Relaxed structures: P4/nmm ThOS(001) on I4/mmm Ba2SnO4(001)

1 cell of ThOS(001) on 1 of Ba2SnO4(001), with [010] along [010]; the film is strained by +4.5% and +4.5% in the plane and −4.5% along its normal. The learned potential PET-MAD placed the film on the substrate, for up to three pairs of terminations. DFT then relaxed up to 6 Å on each side of the interface, with the rest of the substrate held and the rest of the film rigid, and the same atoms of each slab alone.

The interface (6 Ba, 20 O, 8 S, 3 Sn and 8 Th atoms), relaxed in r2SCAN+rVV10:
45
Lattice="4.1438 0 0 0 4.1438 0 0 0 57.6" pbc="T T F"
O 4.139 0.004 6.704
Ba 2.072 2.072 6.802
O 2.069 0.001 8.746
Sn 4.14 0.001 8.743
O 4.142 2.074 8.746
Ba 2.067 2.071 10.688
O 4.143 0.005 10.812
O 2.072 2.072 13.309
Ba 0 0 13.433
O 2.072 0 15.38
O 0 2.072 15.38
Sn 2.072 2.072 15.38
Ba 0 0 17.326
O 2.072 2.072 17.451
O 4.142 0.001 19.963
Ba 2.07 2.073 20.073
O 2.069 0.001 22.016
Sn 4.141 0.001 22.038
O 4.142 2.073 22.016
Ba 2.07 2.072 23.918
O 4.14 0.003 24.106
S 2.06 2.084 27.012
Th 4.131 0.012 27.98
O 2.06 0.013 29.246
O 4.132 2.085 29.246
Th 2.06 2.085 30.495
S 4.131 0.014 31.529
S 2.06 2.084 33.367
Th 4.131 0.01 34.406
O 2.059 0.011 35.676
O 4.13 2.082 35.673
Th 2.059 2.082 36.94
S 4.131 0.014 37.982
S 2.06 2.084 39.819
Th 4.131 0.01 40.858
O 2.059 0.011 42.129
O 4.13 2.082 42.125
Th 2.059 2.082 43.392
S 4.131 0.014 44.434
S 2.06 2.084 46.272
Th 4.127 0.01 47.309
O 2.056 0.009 48.552
O 4.13 2.084 48.55
Th 2.053 2.079 49.773
S 4.117 0.019 50.842

The strained slab of P4/nmm ThOS(001) alone (8 O, 8 S and 8 Th atoms), relaxed in r2SCAN+rVV10:
24
Lattice="4.1438 0 0 0 4.1438 0 0 0 38.4" pbc="T T F"
S 2.048 2.096 7.204
Th 4.123 0.019 8.297
O 2.051 0.021 9.551
O 4.122 2.093 9.551
Th 2.051 2.093 10.798
S 4.123 0.021 11.831
S 2.052 2.092 13.669
Th 4.123 0.018 14.707
O 2.051 0.019 15.978
O 4.123 2.09 15.975
Th 2.051 2.09 17.242
S 4.123 0.021 18.283
S 2.052 2.092 20.121
Th 4.123 0.018 21.16
O 2.051 0.019 22.43
O 4.123 2.09 22.427
Th 2.051 2.09 23.694
S 4.123 0.021 24.735
S 2.052 2.092 26.573
Th 4.119 0.018 27.611
O 2.048 0.017 28.853
O 4.122 2.092 28.852
Th 2.046 2.087 30.074
S 4.109 0.027 31.144
